Relaxed point defects in Bi2Se3O9 (P21/c)

Each is one defect in a periodic cell, named by the atoms that it adds and removes. Nearby atoms may have rearranged, and its site needn't be the most stable one. Unless it was free, the lattice is the bulk crystal's, which may come from another functional.

As in place of one Se atom (AsBi16O72Se23, charge +1), loosely relaxed in r2SCAN:
112
Lattice="0 -9.4704 0 -13.5429 0 -0.0029 -6.3878 0 -13.6421" pbc="T T T"
O -15.822 -8.328 -13.479
O -15.662 -3.6 -13.505
Se -15.577 -5.318 -13.414
Se -15.666 -0.572 -13.398
O -7.644 -6.818 -12.696
O -7.669 -2.126 -12.701
O -9.903 -8.519 -12.406
O -9.952 -3.77 -12.399
O -16.755 -5.571 -12.194
O -16.823 -0.886 -12.178
Se -13.152 -7.54 -11.865
Se -6.34 -6.09 -11.892
Se -6.35 -1.384 -11.939
Se -13.165 -2.819 -11.833
O -13.126 -9.198 -11.478
Bi -9.603 -6.446 -11.498
O -13.149 -4.475 -11.459
Bi -9.638 -1.691 -11.516
Bi -16.769 -7.737 -11.065
O -5.594 -7.418 -11.107
Bi -16.765 -3.048 -11.057
O -5.646 -2.672 -11.053
O -14.448 -6.942 -10.924
O -14.472 -2.221 -10.907
O -11.903 -6.917 -10.849
O -11.92 -2.199 -10.815
O -7.353 -0.652 -10.684
O -7.316 -5.505 -10.555
O -8.974 -7.837 -9.758
O -8.972 -3.082 -9.795
O -17.994 -9.292 -9.646
O -15.445 -9.307 -9.584
O -18.039 -4.612 -9.627
O -15.486 -4.584 -9.528
Bi -13.1 -5.378 -9.389
Bi -13.112 -0.628 -9.404
O -10.778 -0.287 -9.371
O -10.761 -5.004 -9.309
Bi -6.799 -8.788 -9.051
O -16.779 -6.856 -8.964
Bi -6.776 -3.995 -8.993
O -16.77 -2.101 -9.003
Se -16.785 -5.196 -8.599
Se -16.738 -0.436 -8.645
Se -9.971 -8.532 -8.492
Se -9.991 -3.704 -8.503
O -13.089 -7.937 -8.291
O -13.113 -3.212 -8.272
O -6.373 -1.424 -8.137
O -8.667 -9.389 -7.812
O -8.688 -4.464 -7.709
O -6.463 -6.092 -7.63
Se -14.265 -7.676 -7.072
Se -14.306 -2.936 -7.079
O -14.159 -5.96 -6.962
O -14.198 -1.22 -6.967
O -5.566 -3.455 -6.735
Se -5.535 -1.76 -6.695
O -5.85 -8.25 -6.33
Se -5.6 -6.589 -6.293
O -11.237 -0.363 -5.994
O -11.233 -4.91 -5.915
O -13.448 -8.062 -5.608
O -13.517 -3.311 -5.591
O -6.814 -1.56 -5.51
Se -9.978 -1.18 -5.203
Se -9.921 -5.661 -5.132
Se -3.156 -9.049 -4.984
Se -3.163 -4.273 -4.985
O -6.847 -6.209 -4.854
Bi -13.156 -5.388 -4.704
Bi -13.164 -0.682 -4.703
O -3.155 -7.389 -4.615
O -3.128 -2.612 -4.611
O -9.138 -9.368 -4.439
O -9.172 -4.34 -4.317
Bi -6.875 -3.703 -4.342
Bi -6.877 -9.221 -4.105
O -4.511 -4.827 -4.102
O -4.435 -0.242 -4.062
O -1.931 -4.909 -3.96
O -1.899 -0.16 -3.956
O -10.906 -6.322 -3.853
O -10.981 -1.706 -3.872
O -12.57 -8.759 -2.971
As -6.74 -6.424 -3.026
O -12.578 -4.039 -2.946
O -8.02 -2.359 -2.855
O -8.073 -7.42 -2.837
O -5.514 -2.442 -2.754
O -5.376 -7.325 -2.745
O -14.347 -6.854 -2.496
Bi -3.096 -6.471 -2.532
O -14.322 -2.096 -2.48
Bi -3.09 -1.709 -2.543
O -6.872 -4.887 -2.386
Bi -10.386 -7.725 -2.098
Bi -10.401 -3.042 -2.116
O -6.779 -0.305 -1.872
Se -13.581 -8.153 -1.686
Se -13.597 -3.419 -1.668
Se -6.776 -1.983 -1.687
O -3.152 -8.635 -1.442
O -3.151 -3.895 -1.435
O -10.044 -5.664 -1.23
O -10.089 -0.946 -1.226
O -12.296 -7.349 -0.898
O -12.291 -2.67 -0.863
Se -4.347 -8.88 -0.234
Se -4.324 -4.208 -0.237
O -4.123 -5.91 -0.095
O -4.257 -1.131 -0.118

As in place of one Se atom (AsBi16O72Se23, atomic moments summing to 0.8 μB), relaxed in r2SCAN:
112
Lattice="0 -9.4704 0 -13.5429 0 -0.0029 -6.3878 0 -13.6421" pbc="T T T"
O -15.707 -8.328 -13.506
O -15.707 -3.593 -13.508
Se -15.588 -5.307 -13.399
Se -15.593 -0.572 -13.398
O -7.625 -6.857 -12.734
O -7.619 -2.112 -12.72
O -9.889 -8.5 -12.423
O -9.887 -3.762 -12.434
O -16.758 -5.576 -12.179
O -16.767 -0.842 -12.184
Se -6.316 -6.076 -11.973
Se -6.317 -1.329 -11.953
Se -13.11 -7.541 -11.83
Se -13.109 -2.804 -11.826
O -13.101 -9.201 -11.452
Bi -9.552 -6.423 -11.511
O -13.103 -4.464 -11.45
Bi -9.56 -1.691 -11.507
O -5.546 -7.373 -11.162
Bi -16.764 -7.749 -11.08
Bi -16.757 -3.008 -11.067
O -5.539 -2.626 -11.147
O -14.417 -6.936 -10.914
O -14.413 -2.198 -10.907
O -11.867 -6.928 -10.808
O -11.862 -2.193 -10.806
O -7.309 -5.434 -10.683
O -7.312 -0.706 -10.656
O -8.981 -7.796 -9.8
O -8.983 -3.074 -9.801
O -17.972 -4.561 -9.677
O -17.981 -9.293 -9.647
O -15.428 -9.315 -9.55
O -15.43 -4.567 -9.524
Bi -13.081 -5.376 -9.386
Bi -13.077 -0.637 -9.384
O -10.746 -5.006 -9.326
O -10.743 -0.257 -9.318
Bi -6.735 -8.805 -8.95
O -16.735 -6.84 -9.017
Bi -6.723 -4.036 -8.985
O -16.758 -2.102 -9
Se -16.75 -5.186 -8.633
Se -16.734 -0.442 -8.629
Se -9.982 -8.422 -8.511
Se -9.962 -3.722 -8.506
O -13.093 -7.942 -8.269
O -13.081 -3.212 -8.27
O -6.311 -6.088 -8.104
O -6.43 -1.398 -8.042
O -8.652 -4.515 -7.761
O -8.678 -9.184 -7.722
Se -14.289 -7.676 -7.074
Se -14.28 -2.944 -7.079
O -14.183 -5.961 -6.963
O -14.178 -1.23 -6.969
O -5.764 -8.294 -6.664
O -5.739 -3.489 -6.681
Se -5.643 -1.779 -6.556
As -5.762 -6.572 -6.547
O -11.23 -5 -5.921
O -11.241 -0.245 -5.908
O -13.497 -8.056 -5.595
O -13.489 -3.324 -5.598
O -6.849 -1.519 -5.367
O -6.904 -6.221 -5.313
Se -9.932 -5.765 -5.129
Se -9.946 -1.03 -5.131
Se -3.203 -9.032 -5.024
Se -3.192 -4.287 -5.032
O -3.189 -7.37 -4.658
Bi -13.173 -5.402 -4.687
Bi -13.178 -0.665 -4.682
O -3.18 -2.632 -4.64
O -9.176 -9.207 -4.31
O -9.176 -4.453 -4.322
Bi -6.852 -4.089 -4.256
Bi -6.848 -8.853 -4.228
O -4.497 -4.905 -4.12
O -4.499 -0.162 -4.087
O -1.945 -4.913 -4.02
O -1.949 -0.169 -4.011
O -10.931 -6.388 -3.839
O -10.946 -1.66 -3.844
O -12.604 -8.759 -2.968
O -12.6 -4.029 -2.964
O -8.054 -7.292 -2.797
O -8.048 -2.532 -2.815
O -5.501 -7.26 -2.729
O -5.49 -2.529 -2.71
Bi -3.157 -6.456 -2.589
Bi -3.153 -1.721 -2.574
O -14.37 -6.825 -2.512
O -14.362 -2.09 -2.512
O -6.83 -5.002 -2.191
O -6.807 -0.273 -2.164
Bi -10.361 -7.769 -2.125
Bi -10.358 -3.033 -2.13
Se -6.8 -6.659 -1.799
Se -6.798 -1.936 -1.791
Se -13.601 -8.115 -1.684
Se -13.593 -3.378 -1.682
O -3.143 -8.615 -1.462
O -3.141 -3.885 -1.472
O -10.028 -5.692 -1.215
O -10.022 -0.956 -1.219
O -12.3 -7.327 -0.918
O -12.289 -2.588 -0.921
Se -4.316 -4.153 -0.256
Se -4.316 -8.888 -0.246
O -4.2 -5.865 -0.147
O -4.196 -1.131 -0.136

As in place of one Se atom (AsBi16O72Se23, charge -1), loosely relaxed in r2SCAN:
112
Lattice="0 -9.4704 0 -13.5429 0 -0.0029 -6.3878 0 -13.6421" pbc="T T T"
O -15.701 -8.347 -13.464
O -15.703 -3.592 -13.484
Se -15.586 -5.31 -13.383
Se -15.591 -0.588 -13.375
O -7.648 -6.881 -12.729
O -7.65 -2.128 -12.746
O -9.92 -8.508 -12.425
O -9.914 -3.767 -12.426
O -16.794 -5.586 -12.193
O -16.793 -0.868 -12.184
Se -6.347 -6.083 -11.967
Se -6.347 -1.344 -11.977
Se -13.135 -7.552 -11.826
Se -13.134 -2.816 -11.83
Bi -9.566 -6.432 -11.515
Bi -9.581 -1.698 -11.512
O -13.121 -9.211 -11.437
O -13.118 -4.475 -11.449
O -5.563 -7.373 -11.158
O -5.57 -2.639 -11.169
Bi -16.788 -7.737 -11.084
Bi -16.792 -3.015 -11.089
O -14.44 -6.945 -10.903
O -14.441 -2.214 -10.913
O -11.889 -6.932 -10.806
O -11.889 -2.201 -10.812
O -7.339 -5.451 -10.68
O -7.339 -0.715 -10.685
O -9.016 -7.817 -9.804
O -9.021 -3.066 -9.797
O -17.998 -9.303 -9.66
O -18.001 -4.569 -9.654
O -15.445 -4.582 -9.551
O -15.446 -9.314 -9.548
Bi -13.098 -5.383 -9.382
Bi -13.106 -0.654 -9.375
O -10.77 -5.005 -9.31
O -10.777 -0.275 -9.315
O -16.77 -6.839 -9.009
O -16.765 -2.108 -9.02
Bi -6.756 -8.817 -8.94
Bi -6.749 -4.047 -8.93
Se -16.754 -5.179 -8.633
Se -16.757 -0.451 -8.637
Se -10.008 -8.441 -8.51
Se -10.007 -3.699 -8.503
O -13.105 -7.964 -8.273
O -13.101 -3.227 -8.272
O -6.433 -1.406 -8.069
O -6.455 -6.128 -8.043
O -8.707 -9.214 -7.729
O -8.702 -4.464 -7.723
Se -14.297 -7.696 -7.071
Se -14.295 -2.958 -7.07
O -14.201 -5.983 -6.97
O -14.193 -1.243 -6.975
O -5.708 -3.524 -6.771
O -5.699 -8.239 -6.738
Se -5.631 -6.531 -6.585
Se -5.656 -1.806 -6.563
O -11.242 -4.998 -5.9
O -11.221 -0.26 -5.898
O -13.488 -8.069 -5.601
O -13.502 -3.342 -5.599
O -6.816 -6.326 -5.363
O -6.844 -1.577 -5.397
Se -9.935 -5.753 -5.122
Se -9.906 -0.996 -5.101
Se -3.176 -9.058 -5.038
Se -3.169 -4.286 -5.028
O -3.173 -7.387 -4.697
Bi -13.197 -5.437 -4.651
Bi -13.153 -0.679 -4.666
O -3.166 -2.629 -4.635
O -9.206 -9.152 -4.262
O -9.193 -4.453 -4.285
Bi -6.844 -4.114 -4.186
Bi -6.819 -8.661 -4.103
O -4.472 -4.905 -4.113
O -4.463 -0.169 -4.09
O -1.93 -4.909 -4.017
O -1.919 -0.169 -4.007
O -10.932 -6.409 -3.842
O -10.92 -1.673 -3.84
O -12.557 -8.778 -2.995
O -12.586 -4.037 -2.979
O -8.044 -2.492 -2.857
O -8.054 -7.252 -2.838
O -5.488 -2.477 -2.751
O -5.488 -7.26 -2.749
O -14.341 -6.834 -2.577
Bi -3.272 -6.513 -2.621
Bi -3.156 -1.709 -2.578
O -14.345 -2.097 -2.516
Bi -10.254 -7.775 -2.18
O -6.791 -4.925 -2.184
Bi -10.326 -3.047 -2.143
O -6.818 -0.243 -2.096
Se -6.798 -1.919 -1.808
Se -13.562 -8.096 -1.725
As -6.797 -6.611 -1.712
Se -13.585 -3.392 -1.694
O -3.17 -8.635 -1.458
O -3.155 -3.86 -1.466
O -9.983 -5.685 -1.22
O -9.993 -0.97 -1.212
O -12.271 -7.313 -0.957
O -12.277 -2.62 -0.924
Se -4.324 -4.164 -0.262
Se -4.354 -8.894 -0.246
O -4.163 -5.874 -0.152
O -4.241 -1.138 -0.132

Sn in place of one Bi atom (Bi15O72Se24Sn, charge +1), loosely relaxed in r2SCAN:
112
Lattice="0 -9.4704 0 -13.5429 0 -0.0029 -6.3878 0 -13.6421" pbc="T T T"
O -15.719 -3.568 -13.489
O -15.755 -8.273 -13.436
Se -15.672 -5.285 -13.372
Se -15.629 -0.524 -13.316
O -7.655 -6.952 -12.719
O -7.636 -2.195 -12.729
O -9.917 -8.54 -12.456
O -9.925 -3.812 -12.456
O -16.756 -5.505 -12.067
O -16.806 -0.802 -12.114
Se -6.336 -6.176 -11.973
Se -6.326 -1.42 -11.972
Se -13.155 -7.521 -11.862
Se -13.158 -2.823 -11.869
O -13.133 -9.187 -11.512
Bi -9.581 -6.467 -11.535
O -13.147 -4.478 -11.488
Bi -9.583 -1.746 -11.539
O -5.598 -7.448 -11.095
O -5.595 -2.692 -11.09
Bi -16.77 -7.749 -10.991
Bi -16.775 -3.049 -11.005
O -14.437 -6.931 -10.899
O -14.441 -2.206 -10.926
O -11.901 -2.199 -10.865
O -11.896 -6.92 -10.849
O -7.336 -5.491 -10.702
O -7.342 -0.712 -10.721
O -8.964 -7.868 -9.81
O -8.96 -3.126 -9.827
O -15.426 -9.316 -9.561
O -17.973 -4.599 -9.608
O -17.971 -9.269 -9.549
O -15.436 -4.54 -9.482
Bi -13.087 -5.375 -9.408
O -10.765 -5.019 -9.363
Bi -13.089 -0.651 -9.449
O -10.779 -0.296 -9.388
Bi -6.813 -8.852 -9.039
Bi -6.764 -4.153 -9.003
O -16.683 -6.843 -8.923
O -16.764 -2.1 -8.941
Se -16.728 -5.184 -8.564
Se -16.696 -0.439 -8.586
Se -9.986 -8.515 -8.533
Se -9.965 -3.754 -8.532
O -13.065 -7.907 -8.288
O -13.068 -3.154 -8.278
O -6.44 -1.498 -8.083
O -6.336 -6.313 -8.046
O -8.706 -9.377 -7.82
O -8.683 -4.581 -7.784
Se -14.224 -7.64 -7.067
O -14.127 -5.928 -6.951
Se -14.221 -2.873 -7.049
O -14.077 -1.157 -6.927
O -5.661 -3.536 -6.683
Se -5.533 -1.848 -6.69
Se -5.831 -6.532 -6.426
O -6.156 -8.277 -6.276
O -11.194 -4.962 -5.842
O -11.012 -0.03 -5.815
O -13.387 -8.004 -5.592
O -7.132 -5.931 -5.553
O -13.41 -3.264 -5.584
O -6.682 -1.516 -5.394
Se -9.736 -0.956 -5.172
Se -3.134 -9.033 -5.066
Se -3.21 -4.286 -5.053
Se -9.929 -5.752 -4.997
O -3.094 -7.386 -4.681
Bi -13.115 -5.336 -4.688
O -3.205 -2.637 -4.651
Bi -13.037 -0.554 -4.705
O -8.698 -9.18 -4.532
Sn -6.598 -9.154 -4.426
O -4.535 -4.911 -4.177
O -9.194 -4.424 -4.194
Bi -6.843 -4.083 -4.207
O -4.503 -0.17 -4.189
O -1.988 -4.903 -3.992
O -1.929 -0.214 -4.04
O -11.017 -6.339 -3.753
O -10.681 -1.404 -3.779
O -5.951 -7.441 -3.464
O -12.56 -3.918 -2.976
O -12.723 -8.675 -2.899
O -8.417 -7.071 -2.792
O -8.017 -2.577 -2.683
Bi -3.116 -6.41 -2.628
O -5.473 -2.547 -2.633
Bi -3.103 -1.769 -2.557
O -14.471 -6.764 -2.398
O -14.372 -2.078 -2.441
O -6.763 -0.244 -2.429
O -6.615 -5.198 -2.273
Se -6.902 -6.877 -2.11
Bi -10.34 -2.958 -2.09
Bi -10.501 -7.689 -1.98
Se -6.761 -1.838 -1.789
Se -13.566 -3.373 -1.655
Se -13.738 -8.115 -1.601
O -3.254 -8.634 -1.529
O -3.154 -3.948 -1.497
O -10.023 -0.908 -1.151
O -10.272 -5.628 -1.097
O -12.294 -2.562 -0.868
O -12.47 -7.341 -0.776
Se -4.362 -8.93 -0.263
Se -4.337 -4.229 -0.277
O -4.155 -5.935 -0.153
O -4.207 -1.174 -0.164

Sn in place of one Bi atom (Bi15O72Se24Sn, charge -1), loosely relaxed in r2SCAN:
112
Lattice="0 -9.4704 0 -13.5429 0 -0.0029 -6.3878 0 -13.6421" pbc="T T T"
O -15.69 -8.333 -13.491
O -15.703 -3.58 -13.485
Se -15.606 -5.299 -13.401
Se -15.593 -0.576 -13.401
O -7.659 -6.885 -12.76
O -7.646 -2.128 -12.763
O -9.923 -8.508 -12.42
O -9.907 -3.768 -12.42
O -16.786 -5.574 -12.189
O -16.782 -0.841 -12.195
Se -6.35 -6.091 -12.008
Se -6.348 -1.34 -11.983
Se -13.132 -7.544 -11.831
Se -13.127 -2.8 -11.828
Bi -9.57 -6.429 -11.514
O -13.116 -4.461 -11.451
Bi -9.559 -1.69 -11.51
O -13.118 -9.202 -11.445
O -5.564 -7.373 -11.187
O -5.557 -2.64 -11.189
Bi -16.789 -7.741 -11.091
Bi -16.784 -2.996 -11.09
O -14.439 -6.935 -10.919
O -14.432 -2.196 -10.909
O -11.888 -6.924 -10.812
O -11.883 -2.189 -10.805
O -7.333 -5.439 -10.723
O -7.339 -0.734 -10.689
O -9.016 -7.799 -9.797
O -9.019 -3.07 -9.806
O -17.994 -9.295 -9.665
O -17.985 -4.559 -9.686
O -15.443 -9.306 -9.546
O -15.436 -4.564 -9.549
Bi -13.095 -5.374 -9.386
Bi -13.094 -0.638 -9.379
O -10.771 -5.003 -9.313
O -10.769 -0.264 -9.314
O -16.756 -6.829 -9.027
Bi -6.734 -4.062 -8.974
O -16.767 -2.096 -9.015
Bi -6.747 -8.799 -8.913
Se -16.752 -5.171 -8.647
Se -16.756 -0.438 -8.634
Se -10.003 -8.429 -8.504
Se -9.993 -3.703 -8.505
O -13.103 -7.948 -8.269
O -13.096 -3.219 -8.267
O -6.399 -6.126 -8.135
O -6.437 -1.411 -8.042
O -8.705 -9.198 -7.719
O -8.687 -4.481 -7.742
Se -14.301 -7.682 -7.071
Se -14.295 -2.956 -7.072
O -14.191 -5.967 -6.965
O -14.197 -1.243 -6.965
O -5.686 -8.213 -6.83
O -5.612 -3.565 -6.823
Se -5.628 -6.511 -6.625
Se -5.648 -1.854 -6.566
O -11.227 -5.001 -5.92
O -11.266 -0.27 -5.898
O -13.509 -8.065 -5.597
O -13.5 -3.341 -5.596
O -6.844 -6.189 -5.486
O -6.865 -1.816 -5.394
Se -9.92 -5.762 -5.139
Se -9.961 -0.974 -5.059
Se -3.179 -9.046 -4.995
Se -3.16 -4.305 -5.023
Bi -13.166 -5.427 -4.672
O -3.138 -2.643 -4.656
Bi -13.19 -0.695 -4.664
O -3.188 -7.383 -4.623
O -9.165 -4.455 -4.327
Bi -6.836 -4.064 -4.267
O -9.347 -9.142 -4.15
Sn -6.925 -8.833 -4.143
O -4.465 -4.894 -4.098
O -4.43 -0.219 -4.05
O -1.918 -4.922 -4
O -1.903 -0.161 -3.98
O -10.991 -1.725 -3.853
O -10.921 -6.385 -3.844
O -12.567 -8.768 -2.983
O -12.58 -4.06 -2.963
O -8.04 -7.243 -2.773
O -8.041 -2.524 -2.837
O -5.482 -7.214 -2.671
O -5.483 -2.503 -2.719
Bi -3.174 -6.459 -2.573
Bi -3.176 -1.711 -2.601
O -14.348 -6.839 -2.529
O -14.323 -2.095 -2.533
Bi -10.331 -7.785 -2.164
O -6.821 -4.963 -2.143
Bi -10.339 -3.05 -2.14
O -6.834 -0.269 -2.072
Se -6.792 -6.62 -1.757
Se -6.799 -1.935 -1.78
Se -13.586 -8.131 -1.704
Se -13.584 -3.389 -1.695
O -3.154 -8.625 -1.453
O -3.151 -3.907 -1.456
O -10.038 -5.661 -1.22
O -10.022 -0.952 -1.226
O -12.299 -7.359 -0.911
O -12.275 -2.626 -0.917
Se -4.343 -8.893 -0.25
Se -4.329 -4.157 -0.247
O -4.23 -5.872 -0.118
O -4.227 -1.135 -0.141

Sn in place of one Bi atom (Bi15O72Se24Sn, atomic moments summing to 0.9 μB), loosely relaxed in r2SCAN:
112
Lattice="0 -9.4704 0 -13.5429 0 -0.0029 -6.3878 0 -13.6421" pbc="T T T"
O -15.716 -8.338 -13.506
O -15.7 -3.612 -13.507
Se -15.586 -5.325 -13.398
Se -15.618 -0.582 -13.394
O -7.648 -6.828 -12.721
O -7.652 -2.108 -12.7
O -9.897 -8.505 -12.419
O -9.913 -3.778 -12.421
O -16.788 -5.592 -12.207
O -16.804 -0.848 -12.189
Se -13.152 -7.547 -11.857
Se -6.344 -6.066 -11.938
Se -13.159 -2.824 -11.852
Se -6.354 -1.33 -11.924
O -13.135 -9.208 -11.486
Bi -9.594 -6.427 -11.509
O -13.144 -4.481 -11.47
Bi -9.601 -1.704 -11.497
Bi -16.798 -7.757 -11.084
O -5.587 -7.377 -11.138
Bi -16.799 -3.023 -11.079
O -5.59 -2.63 -11.11
O -14.455 -6.953 -10.927
O -14.46 -2.216 -10.928
O -11.904 -6.933 -10.839
O -11.911 -2.206 -10.837
O -7.342 -5.444 -10.639
O -7.356 -0.696 -10.634
O -9.013 -7.803 -9.783
O -9.012 -3.087 -9.789
O -18.012 -4.578 -9.666
O -18.015 -9.293 -9.64
O -15.462 -9.318 -9.567
O -15.467 -4.576 -9.549
Bi -13.117 -5.387 -9.401
Bi -13.125 -0.647 -9.419
O -10.795 -0.27 -9.361
O -10.787 -5.015 -9.327
O -16.762 -6.848 -9.017
O -16.783 -2.108 -9.016
Bi -6.803 -8.787 -8.935
Bi -6.771 -4.075 -8.94
Se -16.772 -5.191 -8.635
Se -16.762 -0.449 -8.638
Se -10.026 -8.463 -8.518
Se -10.009 -3.73 -8.503
O -13.112 -7.96 -8.295
O -13.107 -3.229 -8.291
O -6.376 -6.141 -8.035
O -6.443 -1.377 -8.006
O -8.73 -9.27 -7.763
O -8.708 -4.52 -7.739
Se -14.289 -7.689 -7.081
Se -14.293 -2.948 -7.088
O -14.176 -5.976 -6.977
O -14.172 -1.234 -6.987
O -5.748 -3.446 -6.624
O -5.907 -8.222 -6.536
Se -5.69 -6.509 -6.495
Se -5.628 -1.74 -6.543
O -11.216 -4.962 -5.901
O -11.183 -0.229 -5.903
O -13.469 -8.07 -5.617
O -13.492 -3.328 -5.614
O -6.922 -6.082 -5.409
O -6.815 -1.436 -5.322
Se -9.887 -1.052 -5.16
Se -9.91 -5.739 -5.131
Se -3.198 -9.034 -5.015
Se -3.181 -4.286 -5.015
Bi -13.152 -5.403 -4.695
Bi -13.131 -0.667 -4.704
O -3.145 -7.375 -4.645
O -3.175 -2.63 -4.629
O -9.051 -9.256 -4.356
O -9.16 -4.442 -4.294
Sn -6.828 -8.961 -4.24
Bi -6.825 -4.077 -4.229
O -4.481 -4.901 -4.093
O -4.501 -0.158 -4.078
O -1.929 -4.905 -4.006
O -1.938 -0.186 -4.017
O -10.912 -6.4 -3.858
O -10.887 -1.652 -3.856
O -12.568 -8.766 -2.994
O -12.578 -4.02 -2.992
O -8.01 -7.322 -2.9
O -5.456 -7.273 -2.793
O -8.03 -2.534 -2.761
O -5.465 -2.523 -2.672
Bi -3.142 -6.464 -2.589
Bi -3.13 -1.718 -2.564
O -14.334 -6.832 -2.529
O -14.341 -2.092 -2.507
Bi -10.32 -7.776 -2.155
O -6.805 -5.039 -2.2
O -6.786 -0.248 -2.242
Bi -10.335 -3.041 -2.141
Se -6.774 -6.713 -1.87
Se -6.772 -1.892 -1.783
Se -13.563 -8.122 -1.708
Se -13.58 -3.397 -1.699
O -3.122 -8.628 -1.454
O -3.133 -3.891 -1.454
O -9.985 -5.709 -1.24
O -10.035 -0.961 -1.222
O -12.259 -7.34 -0.942
O -12.28 -2.63 -0.914
Se -4.312 -8.887 -0.252
Se -4.322 -4.168 -0.257
O -4.199 -5.881 -0.139
O -4.215 -1.13 -0.135

Mg in place of one Bi atom (Bi15MgO72Se24, charge -1), loosely relaxed in r2SCAN:
112
Lattice="0 -9.4704 0 -13.5429 0 -0.0029 -6.3878 0 -13.6421" pbc="T T T"
O -15.692 -8.369 -13.496
O -15.705 -3.637 -13.502
Se -15.55 -5.349 -13.425
Se -15.628 -0.611 -13.407
O -7.639 -6.732 -12.71
O -7.653 -2.062 -12.656
O -9.851 -8.482 -12.4
O -9.897 -3.773 -12.401
O -16.792 -5.651 -12.271
O -16.831 -0.884 -12.211
Se -13.163 -7.553 -11.881
Se -6.341 -6.015 -11.876
Se -13.179 -2.841 -11.873
Se -6.362 -1.293 -11.859
O -13.144 -9.215 -11.508
Bi -9.594 -6.406 -11.49
O -13.155 -4.494 -11.478
Bi -9.616 -1.709 -11.473
O -5.585 -7.369 -11.156
Bi -16.815 -7.762 -11.131
Bi -16.82 -3.034 -11.107
O -5.602 -2.606 -11.073
O -14.487 -2.235 -10.952
O -14.467 -6.967 -10.948
O -11.914 -6.941 -10.861
O -11.935 -2.214 -10.862
O -7.379 -0.676 -10.568
O -7.336 -5.479 -10.54
O -9.019 -3.095 -9.753
O -9.035 -7.809 -9.74
O -18.037 -4.622 -9.681
O -18.047 -9.308 -9.643
O -15.486 -9.341 -9.592
O -15.489 -4.595 -9.559
Bi -13.145 -5.402 -9.407
Bi -13.166 -0.652 -9.433
O -10.837 -0.276 -9.376
O -10.806 -5.022 -9.321
O -16.752 -6.878 -9.048
O -16.797 -2.128 -9.047
Bi -6.857 -8.821 -8.845
Bi -6.748 -4.135 -8.809
Se -16.795 -5.228 -8.651
Se -16.789 -0.468 -8.66
Se -10.074 -8.485 -8.51
Se -10.02 -3.748 -8.485
O -13.136 -7.985 -8.323
O -13.127 -3.257 -8.314
O -6.475 -1.375 -7.957
O -6.291 -6.193 -7.923
O -8.794 -9.323 -7.756
O -8.734 -4.566 -7.712
Se -14.3 -7.706 -7.091
Se -14.31 -2.965 -7.106
O -14.191 -5.991 -7.01
O -14.193 -1.252 -7.03
O -5.708 -3.413 -6.585
Se -5.652 -1.698 -6.467
Se -5.791 -6.568 -6.293
O -6.242 -8.225 -6.202
O -11.216 -0.268 -5.952
O -11.213 -4.922 -5.894
O -13.464 -8.08 -5.643
O -13.505 -3.336 -5.637
O -7.037 -5.884 -5.395
O -6.821 -1.418 -5.273
Se -9.894 -1.047 -5.193
Se -9.88 -5.666 -5.139
Se -3.172 -9.035 -4.997
Se -3.166 -4.271 -5.018
Bi -13.155 -5.42 -4.685
Bi -13.115 -0.701 -4.712
O -3.081 -7.366 -4.637
O -3.155 -2.612 -4.646
O -9.089 -9.256 -4.409
Mg -7.005 -9.056 -4.291
O -9.175 -4.36 -4.271
O -4.451 -4.87 -4.068
Bi -6.81 -3.964 -4.138
O -1.903 -4.887 -4.02
O -4.437 -0.165 -4.049
O -1.887 -0.186 -4.02
O -10.873 -6.39 -3.883
O -10.901 -1.675 -3.888
O -12.482 -8.779 -3.059
O -7.916 -7.347 -3.113
O -12.564 -4.036 -3.016
O -5.359 -7.212 -2.877
O -8.016 -2.505 -2.675
O -14.246 -6.822 -2.601
Bi -3.146 -6.458 -2.606
O -5.444 -2.479 -2.592
Bi -3.152 -1.671 -2.598
O -14.304 -2.087 -2.536
Bi -10.192 -7.805 -2.279
O -6.784 -0.174 -2.343
O -6.817 -5.075 -2.199
Bi -10.299 -3.04 -2.182
Se -6.743 -6.781 -2
Se -13.467 -8.101 -1.774
Se -6.755 -1.736 -1.76
Se -13.567 -3.398 -1.723
O -3.085 -8.617 -1.437
O -3.133 -3.895 -1.437
O -9.87 -5.737 -1.298
O -10.047 -0.953 -1.241
O -12.148 -7.338 -1.03
O -12.262 -2.66 -0.926
Se -4.271 -8.864 -0.231
Se -4.31 -4.173 -0.241
O -4.171 -5.886 -0.093
O -4.184 -1.105 -0.101
